Relaxed point defects in Ga2Se3 (Cc)

Each is one defect in a periodic cell, named by the atoms that it adds and removes. Nearby atoms may have rearranged, and its site needn't be the most stable one. Unless it was free, the lattice is the bulk crystal's, which may come from another functional.

Zn in place of one Ga atom (Ga19Se30Zn, charge +1), relaxed in HSE06:
50
Lattice="8.8413 0 -6.3762 7.9767 5.9145 6.3186 7.9767 -5.9145 6.3186" pbc="T T T"
Se 11.334 0.999 -1.018
Se 4.564 1.05 -0.904
Se 8.057 -0.951 -0.778
Se 14.834 -0.937 -0.785
Se 14.691 3.014 -0.768
Se 11.403 -2.97 -0.731
Ga 13.467 1.004 -0.064
Ga 6.715 0.97 -0.016
Ga 10.367 2.894 -0.048
Se 14.934 -4.979 0.111
Ga 13.662 -2.833 0.166
Se 16.404 -4.938 2.009
Se 10.217 -0.962 2.115
Se 16.957 -1.004 2.187
Se 3.468 -0.993 2.29
Se 13.414 4.84 2.337
Se 6.992 0.919 2.424
Se 13.727 0.939 2.384
Se 10.19 2.798 2.381
Se 16.976 2.911 2.383
Se 6.901 -3.018 2.463
Se 13.474 -2.912 2.572
Ga 9.293 -2.877 3.082
Ga 5.648 -1.006 3.132
Ga 19.116 -1.017 3.111
Ga 19.337 2.98 3.124
Ga 15.813 -2.739 3.224
Ga 12.291 -0.86 3.163
Ga 12.504 2.883 3.195
Ga 5.856 2.973 3.151
Ga 15.583 4.762 3.157
Se 15.951 1.023 5.37
Se 9.291 -2.733 5.507
Se 19.432 -0.947 5.539
Se 9.18 0.956 5.492
Se 9.518 4.826 5.462
Se 15.96 -2.935 5.617
Se 12.728 -0.839 5.568
Se 12.553 3.005 5.642
Zn 8.498 -4.918 5.888
Ga 11.613 -2.889 6.278
Ga 18.09 0.963 6.298
Ga 8.216 2.936 6.293
Ga 14.91 2.891 6.322
Ga 11.344 1.008 6.366
Se 14.809 -0.982 8.629
Se 11.483 -3.015 8.727
Se 18.34 0.912 8.716
Se 11.611 0.922 8.798
Ga 17.017 -1.068 9.396

Zn in place of one Ga atom (Ga19Se30Zn, charge -1), relaxed in HSE06:
50
Lattice="8.8413 0 -6.3762 7.9767 5.9145 6.3186 7.9767 -5.9145 6.3186" pbc="T T T"
Se 9.116 0.91 -3.904
Ga 7.791 -0.974 -3.194
Se 4.55 1.033 -0.867
Se 11.296 1.045 -0.922
Se 14.761 -0.93 -0.764
Se 11.258 -2.871 -0.729
Se 8.036 -0.931 -0.74
Se 14.671 3.027 -0.747
Zn 16.773 -4.919 -0.059
Ga 13.635 -3.006 -0.03
Ga 6.717 1.005 -0.009
Ga 13.457 1.011 -0.04
Ga 10.288 2.953 -0.003
Se 10.248 -1.034 2.228
Se 13.596 4.879 2.25
Se 3.506 -1.043 2.292
Se 16.947 -1.042 2.275
Se 13.611 -3.008 2.437
Se 6.996 0.916 2.431
Se 13.734 0.928 2.401
Se 10.253 2.883 2.443
Se 16.97 2.905 2.409
Se 6.899 -3.021 2.471
Ga 15.978 -3 3.149
Ga 12.399 -1 3.134
Ga 19.122 -1.005 3.119
Ga 19.318 2.956 3.146
Ga 9.266 -2.931 3.21
Ga 5.667 -1.015 3.178
Ga 5.871 2.967 3.184
Ga 12.606 2.967 3.164
Se 15.886 1.027 5.431
Se 22.554 1.03 5.369
Se 9.151 0.994 5.475
Se 9.195 -2.864 5.616
Se 15.905 -2.889 5.609
Se 12.686 -0.915 5.572
Se 19.392 -0.92 5.561
Se 12.54 3.018 5.615
Se 9.329 4.966 5.575
Ga 11.512 -2.944 6.309
Ga 11.326 0.99 6.313
Ga 18.056 1.01 6.301
Ga 14.897 2.947 6.344
Ga 8.212 2.971 6.322
Se 14.858 -1.048 8.582
Se 18.334 0.921 8.732
Se 11.497 -3.012 8.773
Se 11.618 0.92 8.752
Ga 17.012 -1.014 9.502

Zn in place of one Ga atom (Ga19Se30Zn, atomic moments summing to 0.6 μB), relaxed in HSE06:
50
Lattice="8.8413 0 -6.3762 7.9767 5.9145 6.3186 7.9767 -5.9145 6.3186" pbc="T T T"
Se 9.106 0.9 -3.883
Ga 7.795 -1 -3.154
Se 4.562 1.035 -0.886
Se 11.298 1.038 -0.936
Se 14.781 -0.91 -0.756
Se 11.255 -2.878 -0.746
Se 8.031 -0.952 -0.696
Se 14.681 3.039 -0.746
Ga 13.587 -2.899 0
Ga 6.72 1.003 0.003
Ga 13.444 1.034 -0.025
Ga 10.303 2.948 -0.01
Se 10.245 -1.034 2.211
Se 3.498 -1.025 2.284
Se 16.931 -1.036 2.268
Se 13.602 4.912 2.282
Se 13.608 -3.03 2.431
Se 6.997 0.924 2.445
Se 13.74 0.927 2.405
Se 10.257 2.885 2.431
Se 16.967 2.896 2.41
Se 6.889 -3.023 2.542
Ga 12.388 -0.997 3.136
Ga 19.108 -1.005 3.11
Ga 19.315 2.964 3.118
Ga 15.987 -2.99 3.163
Ga 9.287 -2.931 3.213
Ga 5.65 -0.988 3.178
Ga 5.866 2.98 3.18
Ga 12.604 2.971 3.153
Se 22.631 1.11 5.312
Se 15.876 1.009 5.445
Se 9.134 0.976 5.469
Se 15.915 -2.893 5.617
Se 9.2 -2.848 5.621
Se 12.685 -0.91 5.569
Se 19.402 -0.903 5.554
Se 12.532 3.017 5.611
Se 9.359 4.95 5.577
Ga 11.533 -2.949 6.313
Ga 11.314 0.99 6.296
Ga 18.046 1.003 6.31
Ga 8.216 2.961 6.323
Zn 8.064 -4.925 6.355
Ga 14.871 2.913 6.364
Se 14.846 -1.009 8.614
Se 11.599 0.918 8.738
Se 18.336 0.916 8.738
Se 11.496 -3.009 8.771
Ga 17.015 -1.021 9.502
